Relaxed structures from a DFT study of S substituting for Sc at the coincidence interface of Al3Sc(111) with O-terminated α-quartz SiO2(0001)

They can include metastable forms and reference structures, such as a clean host or a free molecule. Learned potentials proposed many of the starting structures, and made any amorphous part.

A periodic cell (Al81SSc26), relaxed in r2SCAN:
108
Lattice="12.2598 0 0 0 12.2598 0 0 0 12.2598" pbc="T T T"
S 1.214 -0.001 0.003
Sc 4.027 0.002 0.001
Sc 8.153 0.003 0.002
Al 6.099 2.037 0.001
Al 10.253 2.001 0.003
Sc 4.066 4.104 0.002
Sc 8.14 4.087 0.001
Sc 12.206 4.13 0.001
Al 2.01 6.133 0.002
Al 6.108 6.133 0.002
Al 10.163 6.133 0.002
Sc 12.205 8.136 0.003
Sc 4.066 8.162 0.002
Sc 8.139 8.18 0.002
Al 1.989 10.048 0.007
Al 6.1 10.23 0.001
Al 10.254 10.267 0.005
Al 6.099 0.003 2.036
Al 10.253 0.003 2.002
Al 4.038 2.049 2.049
Al 8.152 2.036 2.034
Al 6.095 4.084 2.043
Al 10.179 4.09 2.048
Al 8.131 6.133 2.045
Al 6.095 8.182 2.044
Al 10.178 8.176 2.05
Al 8.15 10.23 2.035
Al 12.195 2.056 2.056
Al 1.993 4.094 2.068
Al 4.054 6.133 2.054
Al 12.217 6.133 2.062
Al 1.993 8.171 2.069
Al 4.038 10.216 2.051
Al 12.195 10.21 2.055
Al 1.986 0.001 2.22
Sc 4.067 0.003 4.103
Sc 8.14 0.003 4.085
Sc 12.204 0.003 4.132
Al 6.095 2.044 4.081
Al 1.994 2.069 4.098
Al 10.177 2.051 4.089
Sc 4.044 4.087 4.086
Sc 8.128 4.083 4.082
Sc 12.207 4.111 4.111
Al 2.006 6.133 4.096
Al 6.09 6.133 4.084
Al 10.156 6.133 4.091
Sc 4.044 8.178 4.088
Sc 8.128 8.182 4.082
Sc 12.208 8.154 4.111
Al 1.994 10.196 4.097
Al 6.095 10.221 4.081
Al 10.177 10.216 4.088
Al 2.01 0.003 6.132
Al 6.108 0.004 6.131
Al 10.162 0.003 6.133
Al 8.132 2.046 6.132
Al 4.053 2.054 6.131
Al 12.216 2.064 6.132
Al 2.005 4.096 6.132
Al 6.091 4.085 6.132
Al 10.158 4.092 6.132
Al 4.045 6.133 6.132
Al 8.125 6.133 6.131
Al 12.201 6.133 6.133
Al 2.005 8.171 6.133
Al 6.092 8.181 6.132
Al 10.158 8.174 6.132
Al 4.053 10.213 6.132
Al 8.132 10.221 6.132
Al 12.218 10.202 6.132
Sc 12.204 0.004 8.133
Sc 4.066 0.004 8.159
Sc 8.139 0.003 8.18
Al 6.095 2.045 8.182
Al 1.994 2.071 8.166
Al 10.176 2.051 8.176
Sc 4.045 4.088 8.176
Sc 8.129 4.085 8.182
Sc 12.208 4.112 8.153
Al 2.006 6.134 8.168
Al 6.09 6.133 8.179
Al 10.159 6.134 8.173
Sc 4.045 8.18 8.177
Sc 8.128 8.182 8.182
Sc 12.208 8.156 8.154
Al 1.994 10.198 8.168
Al 6.094 10.221 8.183
Al 10.176 10.216 8.175
Al 1.986 0.011 10.046
Al 6.099 0.003 10.227
Al 8.149 2.036 10.229
Al 4.037 2.051 10.213
Al 12.197 2.055 10.209
Al 1.993 4.096 10.194
Al 6.094 4.084 10.22
Al 10.179 4.09 10.215
Al 4.054 6.134 10.21
Al 8.132 6.134 10.219
Al 12.218 6.134 10.201
Al 1.992 8.172 10.196
Al 6.094 8.183 10.22
Al 10.179 8.176 10.215
Al 4.038 10.217 10.214
Al 8.149 10.231 10.229
Al 12.194 10.213 10.21
Al 10.252 0.005 10.263
Al 1.988 2.216 12.255

A periodic cell (Al60O48SSc19Si20), relaxed in r2SCAN with the first 24 atoms held:
148
Lattice="8.6688 5.0049 0 -8.6688 5.0049 0 -0.9895 0.6145 26.0755" pbc="T T T"
Si -1.861 3.516 21.544
Si -6.321 6.066 21.567
Si 2.376 6.011 21.687
Si -1.43 8.113 21.749
O 2.099 2.583 21.96
O -2.145 4.993 22.058
O 1.904 7.372 22.425
O -1.345 9.436 22.685
O -1.459 2.54 22.798
O 2.559 5.065 23.048
O -6.461 5.19 22.994
O -0.917 7.055 22.97
Al 2.22 3.282 23.623
Al -2.137 5.674 23.707
Al 2.312 8.431 23.849
Sc 6.624 5.895 24.072
Al -0.446 3.307 24.202
Sc 0.767 5.935 24.161
Al -0.732 8.459 24.285
Al -3.807 3.241 24.42
Al 3.835 5.717 24.376
Sc -4.898 5.806 24.434
Al -7.719 5.936 24.428
Al -3.647 8.241 24.405
Sc -1.052 3.602 0.391
Al 3.347 6.033 0.427
Sc 1.844 8.49 0.44
Al 0.367 1.071 0.507
Al 1.868 3.595 0.49
Al 0.393 6.046 0.499
Al -1.085 8.577 0.477
Sc 4.706 3.511 0.649
Al -3.934 3.555 0.641
Al -5.389 6.022 0.575
Al 6.209 6.029 0.568
Al -2.503 6.077 0.61
Al -1.018 1.883 2.856
Sc 1.866 1.883 2.869
Al -5.381 4.365 2.895
Al -2.456 4.355 2.89
Al 0.408 4.379 2.853
Al 3.287 4.388 2.895
Al 6.202 4.385 2.923
Al -3.915 6.862 2.926
Sc -1.02 6.898 2.87
Al 1.858 6.877 2.868
Sc 4.742 6.863 2.906
Al 0.424 9.39 2.869
Al -2.448 2.702 5.248
Al 0.441 2.714 5.214
Al 3.318 2.704 5.249
Al -6.785 5.204 5.24
Sc -3.893 5.191 5.243
Al -0.999 5.214 5.232
Sc 1.888 5.221 5.244
Sc 7.661 5.216 5.244
Al -2.451 7.71 5.238
Al 0.451 7.718 5.235
Al 4.772 5.218 5.271
Al 3.321 7.708 5.267
Al 0.47 1.01 7.564
Al -3.879 3.517 7.622
Sc -0.966 3.52 7.573
Sc 4.782 3.529 7.603
Al 1.912 3.574 7.601
Al -5.289 6.011 7.575
Al -2.456 6.025 7.573
Al 0.472 6.019 7.599
Al -1.001 8.529 7.583
Al 3.363 6.033 7.66
Al 6.245 6.021 7.658
Sc 1.914 8.522 7.667
Sc 1.952 1.883 9.832
Al -2.411 4.413 9.825
Sc -0.981 6.814 9.871
Al 0.392 9.334 9.925
Al -0.852 1.833 9.963
Al 0.475 4.345 10.04
Al 6.245 4.339 10.041
Al -3.874 6.82 9.998
Al -5.304 4.373 10.124
Al 3.345 4.362 10.077
Sc 4.816 6.883 10.054
Al 1.896 6.76 10.25
S -2.034 2.428 11.885
Al -7.441 5.543 12.078
Al -2.353 7.571 12.158
Al 2.264 2.971 12.456
Sc -3.498 4.46 12.481
Al 0.11 6.684 12.525
Al 2.553 8.113 12.496
Al 6.648 5.216 12.769
O -8.856 5.147 13.279
O -3.164 6.355 13.326
O -4.613 2.857 13.487
O 3.627 3.097 13.549
O 0.979 3.269 13.564
O -0.346 5.505 13.693
O 1.122 7.899 13.695
O 5.685 5.716 14.108
Si -4.206 7.056 14.392
Si 0.152 4.229 14.519
Si 0.331 9.126 14.475
Si 4.574 6.736 14.602
O -5.046 5.806 15.016
O 3.263 5.898 15.037
O -1.117 3.387 15.111
O -0.931 8.481 15.205
O -7.456 4.987 15.505
O -3.415 7.739 15.613
O -3.513 2.615 15.837
O 1.003 4.746 15.818
Si -6.084 5.493 16.218
Si 2.369 5.436 16.296
Si -2.072 8.235 16.325
Si -2.082 3.146 16.376
O -5.554 4.269 17.112
O -2.293 4.56 17.124
O 6.284 4.606 17.094
O -6.262 6.803 17.149
O 2.068 6.792 17.134
O 3.158 4.366 17.235
O -1.542 7.11 17.346
O -1.468 2.062 17.419
Si 2.771 7.964 17.982
Si 2.803 3.054 18.112
Si 6.968 5.635 18.129
Si -1.707 5.696 18.104
O 4.14 7.43 18.642
O -0.276 10.014 18.563
O -0.255 5.289 18.67
O 1.538 3.39 19.053
O -4.589 7.708 19.054
O 1.75 8.368 19.157
O -2.765 5.843 19.315
O 6.002 5.77 19.43
Si 0.566 9.283 19.728
Si 0.474 4.359 19.771
Si 4.842 6.782 19.934
Si -3.765 6.803 20.127
O -0.635 3.444 20.488
O -0.39 8.262 20.541
O -7.46 5.448 20.621
O -3.192 2.922 20.849
O 1.177 5.365 20.84
O 3.733 6.006 20.832
O -4.83 5.886 20.95
O -2.884 7.743 21.138

A periodic cell (Al60O48SSc19Si20), relaxed in r2SCAN with the first 24 atoms held:
148
Lattice="8.6688 5.0049 0 -8.6688 5.0049 0 -0.9895 0.6145 26.0755" pbc="T T T"
Si -1.861 3.516 21.544
Si -6.321 6.066 21.567
Si 2.376 6.011 21.687
Si -1.43 8.113 21.749
O 2.099 2.583 21.96
O -2.145 4.993 22.058
O 1.904 7.372 22.425
O -1.345 9.436 22.685
O -1.459 2.54 22.798
O 2.559 5.065 23.048
O -6.461 5.19 22.994
O -0.917 7.055 22.97
Al 2.22 3.282 23.623
Al -2.137 5.674 23.707
Al 2.312 8.431 23.849
Sc 6.624 5.895 24.072
Al -0.446 3.307 24.202
Sc 0.767 5.935 24.161
Al -0.732 8.459 24.285
Al -3.807 3.241 24.42
Al 3.835 5.717 24.376
Sc -4.898 5.806 24.434
Al -7.719 5.936 24.428
Al -3.647 8.241 24.405
Sc -1.068 3.627 0.393
Al 3.331 6.059 0.424
Sc 1.825 8.513 0.445
Al 0.354 1.096 0.508
Al 1.85 3.621 0.495
Al 0.374 6.07 0.5
Al -1.102 8.601 0.476
Al -3.953 3.576 0.642
Al -5.408 6.048 0.576
Al -2.528 6.099 0.619
Al 6.192 6.052 0.574
Sc 4.687 3.535 0.654
Al -1.053 1.935 2.862
Sc 1.831 1.93 2.878
Al -5.411 4.41 2.901
Al -2.494 4.401 2.903
Al 0.372 4.422 2.863
Al 3.254 4.432 2.902
Al 6.162 4.428 2.932
Al -3.948 6.909 2.941
Sc -1.055 6.944 2.872
Al 1.827 6.919 2.874
Sc 4.709 6.904 2.911
Al 0.385 9.438 2.868
Al 0.387 2.78 5.236
Al -6.841 5.277 5.24
Al -1.051 5.277 5.237
Sc 7.607 5.292 5.24
Al 0.391 7.781 5.227
Al -2.501 2.771 5.268
Al 3.276 2.773 5.263
Sc -3.944 5.254 5.267
Sc 1.841 5.283 5.257
Al 4.726 5.279 5.287
Al -2.501 7.777 5.257
Al 3.284 7.766 5.271
Al 0.366 1.101 7.579
Sc -1.05 3.628 7.628
Al 1.833 3.644 7.605
Al -5.392 6.104 7.588
Al -2.51 6.135 7.567
Al 0.41 6.109 7.579
Al -1.057 8.641 7.56
Sc 1.833 8.603 7.613
Al -3.952 3.619 7.682
Sc 4.723 3.629 7.678
Al 3.293 6.125 7.675
Al 6.157 6.126 7.673
Sc 1.786 1.991 9.849
Sc -0.999 6.972 9.829
Al 0.331 9.46 9.906
Al -5.408 4.498 10.013
Al 0.396 4.489 10.026
Al -2.504 4.618 9.99
Al -4.01 6.919 9.953
Al -1.033 1.97 10.069
Al 6.225 4.441 10.128
Sc 4.704 6.945 10.079
Al 3.229 4.472 10.197
Al 1.838 6.924 10.171
S -2.492 3.176 11.789
Al -7.159 5.445 12.049
Al -2.439 7.09 12.082
Al 2.267 2.97 12.386
Al 0.129 6.672 12.436
Al 4.897 4.501 12.503
Al 2.583 8.158 12.505
Sc -1.016 1.898 13.191
O -8.57 5.228 13.35
O 3.718 3.284 13.522
O -3.169 6.343 13.483
O 0.903 3.092 13.57
O -0.173 5.463 13.66
O 5.62 5.775 13.659
O 1.05 7.84 13.65
O 3.787 7.755 13.66
Si -4.226 7.071 14.414
Si 0.256 4.232 14.532
Si 4.546 6.683 14.531
Si 0.336 9.062 14.475
O -1.021 3.254 15.038
O -5.338 6.033 14.968
O 3.498 5.603 15.128
O -1.047 8.495 15.074
O -3.353 2.442 15.743
O -7.523 4.793 15.675
O -3.518 7.768 15.692
O 1.114 4.658 15.825
Si -6.16 5.482 16.244
Si 2.482 5.359 16.345
Si -2.099 8.239 16.282
Si -2.025 3.099 16.351
O -5.429 4.281 17.046
O -2.198 4.558 16.996
O 6.322 4.632 17.044
O 2.177 6.795 17.026
O -6.368 6.734 17.254
O -1.531 7.106 17.286
O -1.403 2.069 17.429
O 3.154 4.312 17.366
Si 2.821 7.985 17.915
Si 6.982 5.63 18.125
Si -1.685 5.689 18.051
Si 2.768 2.978 18.193
O -0.237 5.279 18.632
O 4.168 7.452 18.618
O -0.283 10.002 18.575
O 1.741 8.371 19.043
O 1.518 3.354 19.125
O -4.6 7.626 19.078
O -2.768 5.789 19.246
O 5.989 5.77 19.399
Si 0.584 9.262 19.713
Si 0.464 4.368 19.781
Si 4.839 6.786 19.923
Si -3.744 6.733 20.129
O -0.66 3.457 20.468
O -7.419 5.426 20.589
O -0.358 8.253 20.552
O -3.191 2.912 20.847
O 1.162 5.384 20.837
O 3.713 6.01 20.796
O -4.813 5.85 20.978
O -2.85 7.702 21.092

A periodic cell (Al60O48SSc19Si20), relaxed in r2SCAN with the first 24 atoms held:
148
Lattice="8.6688 5.0049 0 -8.6688 5.0049 0 -0.9895 0.6145 26.0755" pbc="T T T"
Si -1.861 3.516 21.544
Si -6.321 6.066 21.567
Si 2.376 6.011 21.687
Si -1.43 8.113 21.749
O 2.099 2.583 21.96
O -2.145 4.993 22.058
O 1.904 7.372 22.425
O -1.345 9.436 22.685
O -1.459 2.54 22.798
O 2.559 5.065 23.048
O -6.461 5.19 22.994
O -0.917 7.055 22.97
Al 2.22 3.282 23.623
Al -2.137 5.674 23.707
Al 2.312 8.431 23.849
Sc 6.624 5.895 24.072
Al -0.446 3.307 24.202
Sc 0.767 5.935 24.161
Al -0.732 8.459 24.285
Al -3.807 3.241 24.42
Al 3.835 5.717 24.376
Sc -4.898 5.806 24.434
Al -7.719 5.936 24.428
Al -3.647 8.241 24.405
Sc -1.1 3.589 0.397
Al 3.296 6.021 0.429
Sc 1.788 8.479 0.441
Al 0.316 1.055 0.505
Al 1.808 3.587 0.502
Al 0.335 6.037 0.495
Al -1.139 8.565 0.477
Al -3.994 3.531 0.636
Sc 4.643 3.49 0.639
Al -5.438 5.998 0.585
Al 6.149 6.018 0.577
Al -2.563 6.062 0.621
Al -1.121 1.866 2.86
Sc 1.761 1.859 2.874
Al -5.485 4.34 2.898
Al -2.558 4.337 2.903
Al 0.306 4.356 2.863
Al 3.185 4.363 2.893
Al 6.095 4.356 2.923
Al -4.018 6.836 2.928
Sc 4.642 6.839 2.927
Sc -1.122 6.872 2.878
Al 1.758 6.852 2.87
Al 0.319 9.37 2.863
Al 0.284 2.683 5.244
Al 3.169 2.676 5.243
Al -6.938 5.187 5.236
Sc 7.522 5.184 5.231
Al 0.308 7.683 5.224
Al -2.582 2.686 5.274
Sc -4.045 5.174 5.257
Al -1.151 5.179 5.254
Sc 1.745 5.188 5.255
Al 4.631 5.181 5.279
Al -2.588 7.672 5.251
Al 3.186 7.684 5.277
Al 0.208 0.967 7.631
Sc -1.161 3.5 7.639
Al 1.688 3.496 7.585
Sc 4.573 3.473 7.588
Al -5.508 5.976 7.604
Al -2.652 5.953 7.627
Al 0.281 5.997 7.606
Al -1.18 8.474 7.554
Sc 1.697 8.517 7.591
Al -4.06 3.461 7.687
Al 3.184 6.028 7.741
Al 6.008 6.014 7.652
Al 6.109 4.279 9.782
Sc 1.688 1.848 9.9
Sc -1.175 6.77 9.915
Al -5.502 4.183 9.975
Al 3.114 4.33 9.963
Al -4.083 6.803 10.003
Al 1.646 6.872 10.035
Al 0.225 9.34 9.997
Al -1.341 1.74 10.068
Al -2.647 4.175 10.096
Al 0.263 4.318 10.086
S 3.272 5.563 12.036
Al 5.585 5.313 12.144
Al -7.016 5.398 12.115
Al -2.558 7.75 12.104
Al 2.318 3.107 12.413
Sc -4.187 4.977 12.432
Al 2.568 7.91 12.443
Al -0.13 6.809 12.549
Sc -0.677 2.086 12.852
O 0.766 3.513 13.277
O -8.417 5.351 13.427
O -3.314 6.621 13.351
O -4.635 3.127 13.524
O 6.035 6.415 13.557
O 1.116 7.877 13.641
O 3.252 3.08 13.917
O -0.48 5.71 13.871
Si 0.263 4.467 14.5
Si 4.816 7.048 14.467
Si -4.27 7.194 14.541
Si 0.503 9.156 14.511
O 3.842 5.895 15.052
O -0.775 3.37 15.182
O -4.853 5.813 15.194
O -0.862 8.62 15.161
O 1.401 4.892 15.539
O -3.379 7.952 15.642
O -3.241 2.819 15.735
O -7.246 4.807 15.668
Si 2.729 5.537 16.178
Si -5.948 5.513 16.342
Si -1.994 8.415 16.297
Si -1.862 3.294 16.406
O 2.321 6.944 16.882
O -2.068 4.767 16.995
O 6.385 4.836 16.992
O -6.242 6.9 17.134
O 3.265 4.455 17.257
O -5.363 4.418 17.362
O -1.496 7.322 17.378
O -1.39 2.233 17.535
Si 2.85 8.006 17.98
Si 2.821 3.145 18.11
Si 7.038 5.75 18.15
Si -1.649 5.879 18.091
O -0.235 10.063 18.56
O -0.227 5.447 18.703
O 4.16 7.383 18.662
O 1.513 3.499 18.98
O -4.617 7.777 19.091
O 1.682 8.27 19.056
O -2.79 5.916 19.229
O 6.05 5.787 19.438
Si 0.578 9.252 19.699
Si 0.454 4.426 19.761
Si 4.861 6.758 19.962
Si -3.778 6.833 20.119
O -0.662 3.487 20.439
O -0.4 8.267 20.524
O -7.398 5.392 20.587
O 3.738 5.976 20.832
O -3.199 2.915 20.866
O 1.165 5.374 20.861
O -4.825 5.899 20.937
O -2.878 7.747 21.128

A periodic cell (Al60O48SSc19Si20), relaxed in r2SCAN with the first 24 atoms held:
148
Lattice="8.6688 5.0049 0 -8.6688 5.0049 0 -0.9895 0.6145 26.0755" pbc="T T T"
Si -1.861 3.516 21.544
Si -6.321 6.066 21.567
Si 2.376 6.011 21.687
Si -1.43 8.113 21.749
O 2.099 2.583 21.96
O -2.145 4.993 22.058
O 1.904 7.372 22.425
O -1.345 9.436 22.685
O -1.459 2.54 22.798
O 2.559 5.065 23.048
O -6.461 5.19 22.994
O -0.917 7.055 22.97
Al 2.22 3.282 23.623
Al -2.137 5.674 23.707
Al 2.312 8.431 23.849
Sc 6.624 5.895 24.072
Al -0.446 3.307 24.202
Sc 0.767 5.935 24.161
Al -0.732 8.459 24.285
Al -3.807 3.241 24.42
Al 3.835 5.717 24.376
Sc -4.898 5.806 24.434
Al -7.719 5.936 24.428
Al -3.647 8.241 24.405
Sc -1.06 3.586 0.384
Al 3.335 6.018 0.419
Sc 1.837 8.474 0.429
Al 0.357 1.054 0.5
Al 1.857 3.581 0.483
Al 0.383 6.032 0.495
Al -1.096 8.56 0.471
Al -3.945 3.54 0.631
Sc 4.691 3.493 0.636
Al -5.397 6 0.576
Al 6.2 6.012 0.559
Al -2.512 6.061 0.609
Al -1.038 1.863 2.837
Al 0.389 4.353 2.845
Al 0.404 9.366 2.845
Sc 1.845 1.859 2.86
Al -5.395 4.339 2.883
Al -2.475 4.332 2.884
Al 3.261 4.363 2.878
Al 6.18 4.353 2.903
Al -3.933 6.836 2.919
Al 1.843 6.85 2.85
Sc 4.727 6.833 2.885
Sc -1.038 6.87 2.875
Al -2.473 2.674 5.221
Al 0.409 2.68 5.219
Al 3.29 2.67 5.225
Al -6.817 5.179 5.206
Sc -3.914 5.166 5.249
Al -1.03 5.171 5.24
Sc 1.854 5.187 5.232
Al 4.747 5.175 5.234
Sc 7.638 5.182 5.202
Al 0.422 7.682 5.214
Al 3.315 7.668 5.232
Al -2.467 7.666 5.25
Sc 1.889 8.493 7.537
Al 0.397 0.944 7.579
Al -3.905 3.52 7.62
Sc -1.045 3.457 7.567
Al 1.841 3.519 7.568
Sc 4.717 3.484 7.564
Al -5.356 5.987 7.566
Al 3.329 5.995 7.61
Al 6.19 5.966 7.572
Al -1.012 8.447 7.573
Al -2.43 6.003 7.681
Al 0.368 6.009 7.688
Sc 1.885 1.879 9.847
Al 6.337 4.205 9.796
Al -1.002 1.701 9.928
Al -5.454 4.287 9.944
Al 0.435 4.311 9.877
Al -3.854 6.778 9.912
Al 1.854 6.768 9.888
Sc 4.825 6.875 9.936
Al 0.37 9.231 9.898
Al 3.38 4.348 10.07
Al -2.298 4.36 10.216
Al -7.193 5.412 12.04
Al 5.315 4.952 12.098
Al -2.414 7.479 12.067
S 1.657 6.085 12.172
Al 2.102 3.15 12.364
Sc -4.232 4.878 12.379
Sc -0.993 2.156 12.714
Al 2.303 8.125 12.814
Al -0.262 6.863 13.185
O 0.538 3.485 13.281
O -3.492 6.548 13.297
O -8.596 5.512 13.397
O 5.787 6.25 13.404
O -4.744 3.092 13.595
O 3.154 3.195 13.781
O 0.913 8.101 14.061
O -0.67 5.636 14.353
Si 4.688 6.919 14.431
Si -4.446 7.223 14.431
Si 0.144 4.307 14.645
Si 0.231 9.478 14.647
O 3.665 5.798 14.98
O -5.135 5.904 15.111
O -1.175 8.969 15.222
O -0.839 3.155 15.281
O 1.367 4.639 15.63
O -3.555 7.952 15.559
O -3.299 2.594 15.719
O -7.566 5.166 15.809
Si 2.652 5.424 16.194
Si -2.213 8.385 16.313
Si -6.098 5.572 16.361
Si -1.964 3.102 16.456
O 2.248 6.819 16.92
O -5.492 4.303 17.146
O -2.186 4.562 17.077
O -1.603 7.15 17.159
O 3.293 4.42 17.283
O 6.126 4.62 17.282
O -6.187 6.858 17.322
O -1.496 2.043 17.571
Si 2.821 7.946 17.93
Si -1.74 5.792 18.029
Si 2.825 3.171 18.197
Si 6.94 5.605 18.26
O 4.171 7.395 18.627
O -0.297 9.954 18.586
O -0.31 5.458 18.694
O 1.482 3.561 18.983
O 1.713 8.267 19.057
O -2.868 5.947 19.171
O -4.642 7.869 19.224
O 6.038 5.776 19.591
Si 0.592 9.219 19.715
Si 0.413 4.469 19.759
Si 4.841 6.796 19.97
Si -3.791 6.843 20.142
O -0.672 3.493 20.436
O -7.394 5.39 20.574
O -0.365 8.228 20.555
O 3.712 6.006 20.814
O -3.225 2.964 20.865
O 1.14 5.404 20.862
O -4.822 5.886 20.954
O -2.866 7.728 21.143

A periodic cell (Al60O48SSc19Si20), relaxed in r2SCAN with the first 24 atoms held:
148
Lattice="8.6688 5.0049 0 -8.6688 5.0049 0 -0.9895 0.6145 26.0755" pbc="T T T"
Si -1.861 3.516 21.544
Si -6.321 6.066 21.567
Si 2.376 6.011 21.687
Si -1.43 8.113 21.749
O 2.099 2.583 21.96
O -2.145 4.993 22.058
O 1.904 7.372 22.425
O -1.345 9.436 22.685
O -1.459 2.54 22.798
O 2.559 5.065 23.048
O -6.461 5.19 22.994
O -0.917 7.055 22.97
Al 2.22 3.282 23.623
Al -2.137 5.674 23.707
Al 2.312 8.431 23.849
Sc 6.624 5.895 24.072
Al -0.446 3.307 24.202
Sc 0.767 5.935 24.161
Al -0.732 8.459 24.285
Al -3.807 3.241 24.42
Al 3.835 5.717 24.376
Sc -4.898 5.806 24.434
Al -7.719 5.936 24.428
Al -3.647 8.241 24.405
Sc -1.076 3.557 0.407
Al 3.32 5.987 0.435
Sc 1.821 8.447 0.439
Al 0.35 1.026 0.521
Al 1.838 3.549 0.509
Al 0.364 6.001 0.499
Al -1.109 8.533 0.482
Al -3.962 3.508 0.638
Sc 4.676 3.462 0.649
Al -5.411 5.969 0.6
Al -2.529 6.033 0.619
Al 6.183 5.986 0.574
Al -1.062 1.81 2.872
Sc 1.819 1.804 2.913
Al -5.424 4.285 2.91
Al -2.508 4.283 2.906
Al 0.362 4.302 2.87
Al 3.238 4.307 2.907
Al 6.155 4.304 2.929
Al -3.961 6.787 2.95
Sc -1.065 6.817 2.886
Al 1.817 6.795 2.869
Sc 4.701 6.78 2.908
Al 0.38 9.311 2.872
Al -2.498 2.605 5.247
Sc 7.605 5.11 5.242
Al 0.386 7.607 5.229
Al 0.38 2.602 5.283
Al 3.263 2.606 5.29
Al -6.851 5.098 5.262
Sc -3.963 5.088 5.289
Al -1.065 5.107 5.254
Sc 1.816 5.103 5.264
Al 4.706 5.1 5.28
Al -2.516 7.598 5.271
Al 3.276 7.586 5.261
Al -3.952 3.38 7.638
Sc -1.084 3.417 7.612
Al -2.545 5.902 7.632
Al 0.369 5.882 7.619
Al 6.153 5.913 7.599
Al -1.055 8.396 7.557
Sc 1.857 8.351 7.579
Al 0.392 0.888 7.676
Sc 4.708 3.422 7.656
Al -5.468 5.942 7.697
Al 3.258 5.878 7.654
Al 1.808 3.359 7.75
Al 0.413 9.028 9.816
Al -1.022 1.727 9.948
Al -5.415 4.278 9.903
Al 6.289 4.299 9.894
Al -3.967 6.695 9.95
Sc -1.102 6.671 9.92
Al 0.455 4.193 10.017
Sc 4.71 6.763 9.956
Al -2.336 4.103 10.207
Al 3.255 4.229 10.227
Al 1.775 6.602 10.183
Al -8.18 5.61 11.667
Al -2.53 7.641 12.12
Al 5.154 5.009 12.211
Al 2.424 8.193 12.234
Sc -3.947 4.939 12.379
S -6.147 6.054 12.38
Al -0.001 6.929 12.517
Al 2.423 3.307 12.608
Sc -1.268 2.431 12.765
O -0.357 0.546 13.299
O 0.735 3.469 13.266
O -3.297 6.6 13.431
O 1.009 8.323 13.436
O -4.882 3.23 13.464
O 5.578 6.332 13.458
O -0.2 5.856 13.877
O 3.4 3.359 14.088
Si 4.482 7.095 14.408
Si 0.256 9.473 14.366
Si 0.221 4.453 14.46
Si -4.254 7.24 14.6
O -1.075 3.502 14.931
O 3.42 6.027 14.994
O -0.882 8.648 15.145
O -4.954 5.91 15.213
O -7.503 5.252 15.446
O -3.431 2.815 15.646
O 1.216 4.655 15.706
O -3.323 7.84 15.752
Si 2.532 5.439 16.228
Si -2.038 3.338 16.27
Si -6.132 5.581 16.252
Si -1.951 8.397 16.327
O -2.156 4.794 16.934
O -5.688 4.252 17.031
O 6.376 4.819 16.988
O 2.103 6.74 17.089
O 3.278 4.373 17.192
O -1.463 2.265 17.341
O -6.291 6.833 17.262
O -1.398 7.317 17.398
Si 2.688 7.974 17.945
Si 2.827 3.125 18.135
Si 6.993 5.827 18.076
Si -1.664 5.862 18.061
O 4.076 7.548 18.644
O -0.279 10.194 18.569
O -0.27 5.374 18.686
O 1.547 3.534 19.016
O -4.598 7.803 19.112
O 1.61 8.363 19.061
O -2.808 5.918 19.197
O 5.975 5.91 19.332
Si 0.512 9.342 19.696
Si 0.448 4.42 19.775
Si 4.797 6.858 19.909
Si -3.776 6.827 20.119
O -0.656 3.462 20.45
O -0.455 8.323 20.494
O -7.446 5.44 20.613
O 3.702 6.026 20.775
O -3.216 2.95 20.861
O 1.137 5.391 20.875
O -4.838 5.884 20.913
O -2.88 7.716 21.149
